Relaxed structures from a DFT study of SiCl2SiCl3 adsorbed on Si-terminated tetragonal MoSi2(112) precovered with 7.3 N per nm²

They can include metastable forms and reference structures, such as a clean host or a free molecule. Learned potentials proposed many of the starting structures, and made any amorphous part.

A slab (Cl5Mo24N9Si62), relaxed in rev-vdW-DF2 with the first 48 atoms held:
100
Lattice="12.8556 0 0 -3.222 9.6417 0 0 0 27.5" pbc="T T F"
Si 3.178 3.18 6
Si 9.606 3.18 6
Si -0.039 6.394 6
Si 6.389 6.394 6
Si 3.172 9.608 6
Si 9.6 9.608 6
Si 5.609 2.397 6.673
Si 12.036 2.397 6.673
Si 2.392 5.611 6.673
Si 8.82 5.611 6.673
Si -0.825 8.825 6.673
Si 5.603 8.825 6.673
Mo 1.581 1.583 7.321
Mo 8.009 1.583 7.321
Mo 4.793 4.797 7.321
Mo 11.22 4.797 7.321
Mo 1.576 8.011 7.321
Mo 8.004 8.011 7.321
Si 3.982 0.769 7.968
Si 10.41 0.769 7.968
Si 0.765 3.983 7.968
Si 7.193 3.983 7.968
Si 3.977 7.197 7.968
Si 10.404 7.197 7.968
Si 3.196 3.199 8.641
Si 9.624 3.199 8.641
Si -0.02 6.413 8.641
Si 6.407 6.413 8.641
Si 3.191 9.627 8.641
Si 9.619 9.627 8.641
Mo 5.597 2.385 9.289
Mo 12.024 2.385 9.289
Mo 2.38 5.599 9.289
Mo 8.808 5.599 9.289
Mo -0.836 8.813 9.289
Mo 5.591 8.813 9.289
Si 1.57 1.571 9.937
Si 7.997 1.571 9.937
Si 4.781 4.785 9.937
Si 11.209 4.785 9.937
Si 1.564 7.999 9.937
Si 7.992 7.999 9.937
Si 4 0.787 10.609
Si 10.428 0.787 10.609
Si 0.784 4.001 10.609
Si 7.212 4.001 10.609
Si 3.995 7.215 10.609
Si 10.423 7.215 10.609
Mo 3.156 3.202 11.238
Mo 6.406 6.396 11.225
Mo 9.638 9.608 11.233
Mo 9.604 3.21 11.336
Mo 0.005 6.404 11.339
Mo 3.198 9.62 11.265
Si 5.565 2.358 11.948
Si 12.008 2.41 11.899
Si 2.419 5.642 11.881
Si 8.795 5.611 11.947
Si -0.784 8.822 11.915
Si 5.627 8.776 11.967
Si 4.794 4.839 12.38
Si 1.588 1.548 12.455
Si 8.136 1.509 12.469
Si 8.079 8.043 12.463
Si 11.233 4.841 12.676
Si 1.72 8.156 12.788
Mo 10.548 0.704 13.134
Mo 3.929 0.847 13.212
Mo 0.802 3.928 13.207
Mo 7.07 3.996 13.229
Mo 4.075 7.205 13.237
Mo -2.425 7.266 13.193
Si 9.591 9.566 13.843
Si 0.297 6.382 13.915
Si 6.053 6.047 14.077
N 7.862 2.06 14.182
Si 2.707 2.739 14.227
Si 9.311 3.154 14.317
Si -0.626 2.284 14.421
Si 5.224 2.955 14.572
Si 6.166 8.611 14.571
Si -0.825 8.982 14.624
Si 6.907 0.67 14.728
N 1.393 5.323 14.718
Si 3.122 5.467 14.742
Si 8.693 6.278 14.729
N -0.892 7.229 14.776
N 10.597 2.236 14.902
N 8.546 4.576 14.899
N 4.489 8.849 14.998
N 5.37 1.28 15.058
N 3.762 3.845 15.111
N 7.079 7.068 15.053
Si -1.441 9.341 16.867
Cl 1.84 8.021 17.24
Cl 9.463 8.737 17.283
Cl 1.96 1.7 17.406
Cl -0.689 6.038 18.174
Si -0.011 7.974 18.155
Cl 0.194 8.634 20.087

A slab (Cl5Mo24N9Si62), relaxed in rev-vdW-DF2 with the first 48 atoms held:
100
Lattice="12.8556 0 0 -3.222 9.6417 0 0 0 27.5" pbc="T T F"
Si 3.178 3.18 6
Si 9.606 3.18 6
Si -0.039 6.394 6
Si 6.389 6.394 6
Si 3.172 9.608 6
Si 9.6 9.608 6
Si 5.609 2.397 6.673
Si 12.036 2.397 6.673
Si 2.392 5.611 6.673
Si 8.82 5.611 6.673
Si -0.825 8.825 6.673
Si 5.603 8.825 6.673
Mo 1.581 1.583 7.321
Mo 8.009 1.583 7.321
Mo 4.793 4.797 7.321
Mo 11.22 4.797 7.321
Mo 1.576 8.011 7.321
Mo 8.004 8.011 7.321
Si 3.982 0.769 7.968
Si 10.41 0.769 7.968
Si 0.765 3.983 7.968
Si 7.193 3.983 7.968
Si 3.977 7.197 7.968
Si 10.404 7.197 7.968
Si 3.196 3.199 8.641
Si 9.624 3.199 8.641
Si -0.02 6.413 8.641
Si 6.407 6.413 8.641
Si 3.191 9.627 8.641
Si 9.619 9.627 8.641
Mo 5.597 2.385 9.289
Mo 12.024 2.385 9.289
Mo 2.38 5.599 9.289
Mo 8.808 5.599 9.289
Mo -0.836 8.813 9.289
Mo 5.591 8.813 9.289
Si 1.57 1.571 9.937
Si 7.997 1.571 9.937
Si 4.781 4.785 9.937
Si 11.209 4.785 9.937
Si 1.564 7.999 9.937
Si 7.992 7.999 9.937
Si 4 0.787 10.609
Si 10.428 0.787 10.609
Si 0.784 4.001 10.609
Si 7.212 4.001 10.609
Si 3.995 7.215 10.609
Si 10.423 7.215 10.609
Mo 3.17 3.179 11.22
Mo 6.412 6.415 11.249
Mo 9.61 9.609 11.248
Mo 9.59 3.22 11.323
Mo 0.001 6.389 11.329
Mo 3.194 9.612 11.36
Si 5.578 2.381 11.929
Si 12.007 2.415 11.925
Si 2.409 5.577 11.907
Si 8.809 5.676 11.865
Si -0.789 8.79 11.9
Si 5.622 8.828 11.936
Si 1.591 1.573 12.418
Si 4.796 4.815 12.372
Si 8.051 8.086 12.518
Si 8.071 1.648 12.732
Si -1.563 4.853 12.662
Si 1.647 8.063 12.746
Mo 3.944 0.795 13.17
Mo 10.482 0.829 13.24
Mo 0.807 3.899 13.212
Mo 7.096 4.068 13.19
Mo 4.046 7.172 13.192
Mo -2.4 7.257 13.205
Si -3.007 9.489 13.794
Si 9.483 3.677 13.937
Si 6.045 6.095 14.035
Si 0.363 6.257 13.997
Si 6.525 0.138 14.051
Si 2.754 2.704 14.172
Si -0.795 2.481 14.641
Si 5.396 2.874 14.578
Si 6.071 8.726 14.628
N 8.485 4.83 14.713
Si 3.188 5.359 14.695
Si -0.689 8.873 14.658
N 12.127 0.755 14.82
N 10.336 2.495 14.771
Si 8.652 6.554 14.836
N -0.86 7.128 14.77
N 4.349 8.67 14.848
N 5.429 1.169 14.876
N 1.48 5.304 14.87
N 6.984 7.19 15.034
N 3.873 3.742 15.055
Si -0.912 9.169 16.981
Cl 8.967 7.002 17.459
Cl 1.46 1.295 17.651
Cl 1.032 9.046 17.7
Cl -0.887 5.563 17.819
Si -1.891 7.324 18.092
Cl -2.056 7.699 20.103

A slab (Cl5Mo24N9Si62), relaxed in rev-vdW-DF2 with the first 48 atoms held:
100
Lattice="12.8556 0 0 -3.222 9.6417 0 0 0 27.5" pbc="T T F"
Si 3.178 3.18 6
Si 9.606 3.18 6
Si -0.039 6.394 6
Si 6.389 6.394 6
Si 3.172 9.608 6
Si 9.6 9.608 6
Si 5.609 2.397 6.673
Si 12.036 2.397 6.673
Si 2.392 5.611 6.673
Si 8.82 5.611 6.673
Si -0.825 8.825 6.673
Si 5.603 8.825 6.673
Mo 1.581 1.583 7.321
Mo 8.009 1.583 7.321
Mo 4.793 4.797 7.321
Mo 11.22 4.797 7.321
Mo 1.576 8.011 7.321
Mo 8.004 8.011 7.321
Si 3.982 0.769 7.968
Si 10.41 0.769 7.968
Si 0.765 3.983 7.968
Si 7.193 3.983 7.968
Si 3.977 7.197 7.968
Si 10.404 7.197 7.968
Si 3.196 3.199 8.641
Si 9.624 3.199 8.641
Si -0.02 6.413 8.641
Si 6.407 6.413 8.641
Si 3.191 9.627 8.641
Si 9.619 9.627 8.641
Mo 5.597 2.385 9.289
Mo 12.024 2.385 9.289
Mo 2.38 5.599 9.289
Mo 8.808 5.599 9.289
Mo -0.836 8.813 9.289
Mo 5.591 8.813 9.289
Si 1.57 1.571 9.937
Si 7.997 1.571 9.937
Si 4.781 4.785 9.937
Si 11.209 4.785 9.937
Si 1.564 7.999 9.937
Si 7.992 7.999 9.937
Si 4 0.787 10.609
Si 10.428 0.787 10.609
Si 0.784 4.001 10.609
Si 7.212 4.001 10.609
Si 3.995 7.215 10.609
Si 10.423 7.215 10.609
Mo 3.17 3.179 11.219
Mo 9.609 9.608 11.243
Mo 9.59 3.218 11.323
Mo 0.001 6.389 11.329
Mo 6.413 6.416 11.254
Mo 3.192 9.613 11.362
Si 5.572 2.38 11.935
Si 12.008 2.415 11.921
Si 2.412 5.58 11.904
Si 8.81 5.672 11.861
Si -0.788 8.792 11.904
Si 5.62 8.829 11.937
Si 1.594 1.576 12.418
Si 4.794 4.817 12.374
Si 8.05 8.086 12.514
Si 8.07 1.647 12.731
Si -1.558 4.852 12.663
Si 1.65 8.066 12.746
Mo 3.938 0.793 13.18
Mo 10.484 0.831 13.239
Mo 0.81 3.899 13.212
Mo 7.092 4.067 13.189
Mo 4.049 7.174 13.197
Mo -2.394 7.254 13.203
Si -3.019 9.483 13.776
Si 9.485 3.677 13.932
Si 6.043 6.092 14.05
Si 0.371 6.267 13.991
Si 6.525 0.142 14.055
Si 2.74 2.69 14.204
Si -0.792 2.489 14.634
Si 5.39 2.871 14.577
Si 6.077 8.728 14.638
N 8.487 4.831 14.709
Si 3.193 5.359 14.704
Si -0.716 8.878 14.67
N 12.138 0.768 14.803
N 10.339 2.498 14.768
Si 8.647 6.554 14.812
N -0.858 7.13 14.765
N 4.353 8.674 14.846
N 5.429 1.167 14.887
N 1.482 5.296 14.85
N 3.871 3.741 15.056
N 6.987 7.187 15.053
Si -1.396 9.157 16.913
Cl 1.998 8.117 17.197
Cl 9.623 8.302 17.417
Cl 1.818 1.52 17.465
Cl -0.323 5.948 18.233
Si 0.188 7.935 18.17
Cl 0.388 8.64 20.086

A slab (Cl5Mo24N9Si62), relaxed in rev-vdW-DF2 with the first 48 atoms held:
100
Lattice="12.8556 0 0 -3.222 9.6417 0 0 0 27.5" pbc="T T F"
Si 3.178 3.18 6
Si 9.606 3.18 6
Si -0.039 6.394 6
Si 6.389 6.394 6
Si 3.172 9.608 6
Si 9.6 9.608 6
Si 5.609 2.397 6.673
Si 12.036 2.397 6.673
Si 2.392 5.611 6.673
Si 8.82 5.611 6.673
Si -0.825 8.825 6.673
Si 5.603 8.825 6.673
Mo 1.581 1.583 7.321
Mo 8.009 1.583 7.321
Mo 4.793 4.797 7.321
Mo 11.22 4.797 7.321
Mo 1.576 8.011 7.321
Mo 8.004 8.011 7.321
Si 3.982 0.769 7.968
Si 10.41 0.769 7.968
Si 0.765 3.983 7.968
Si 7.193 3.983 7.968
Si 3.977 7.197 7.968
Si 10.404 7.197 7.968
Si 3.196 3.199 8.641
Si 9.624 3.199 8.641
Si -0.02 6.413 8.641
Si 6.407 6.413 8.641
Si 3.191 9.627 8.641
Si 9.619 9.627 8.641
Mo 5.597 2.385 9.289
Mo 12.024 2.385 9.289
Mo 2.38 5.599 9.289
Mo 8.808 5.599 9.289
Mo -0.836 8.813 9.289
Mo 5.591 8.813 9.289
Si 1.57 1.571 9.937
Si 7.997 1.571 9.937
Si 4.781 4.785 9.937
Si 11.209 4.785 9.937
Si 1.564 7.999 9.937
Si 7.992 7.999 9.937
Si 4 0.787 10.609
Si 10.428 0.787 10.609
Si 0.784 4.001 10.609
Si 7.212 4.001 10.609
Si 3.995 7.215 10.609
Si 10.423 7.215 10.609
Mo 3.172 3.171 11.229
Mo 9.594 3.22 11.318
Mo -0.004 6.389 11.332
Mo 6.403 6.429 11.262
Mo 9.619 9.604 11.254
Mo 3.194 9.602 11.358
Si 5.584 2.378 11.923
Si 12.012 2.413 11.921
Si 2.396 5.573 11.919
Si 8.798 5.674 11.873
Si -0.794 8.791 11.878
Si 5.632 8.851 11.915
Si 1.586 1.569 12.426
Si 4.788 4.815 12.379
Si 8.032 8.097 12.549
Si 8.093 1.655 12.709
Si -1.573 4.858 12.673
Si 1.647 8.03 12.729
Mo 3.968 0.799 13.195
Mo 10.496 0.84 13.211
Mo 0.803 3.895 13.206
Mo 7.096 4.057 13.165
Mo 4.031 7.172 13.223
Mo -2.405 7.251 13.202
Si -3.017 9.479 13.808
Si 9.464 3.634 13.927
Si 6.647 0.141 14.004
Si 6.062 6.109 14.01
Si 0.35 6.23 14.047
Si 2.815 2.764 14.085
Si -0.668 8.832 14.473
Si 5.427 2.841 14.58
N 10.33 2.449 14.747
Si -0.787 2.493 14.687
N 8.499 4.793 14.727
Si 3.188 5.348 14.708
N 4.551 8.659 14.689
N 12.118 0.756 14.829
N 5.494 1.117 14.84
Si 8.677 6.501 14.81
N -0.836 7.171 14.818
N 1.482 5.294 14.92
N 7.042 7.172 14.999
Si 6.3 8.847 14.969
N 3.899 3.741 15.064
Cl -0.532 3.067 17.221
Si 7 9.493 17.154
Cl 8.741 8.438 17.657
Cl 9.003 3.274 17.782
Si 10.621 2.036 17.984
Cl 5.519 8.908 18.503
Cl 11.067 1.873 19.983
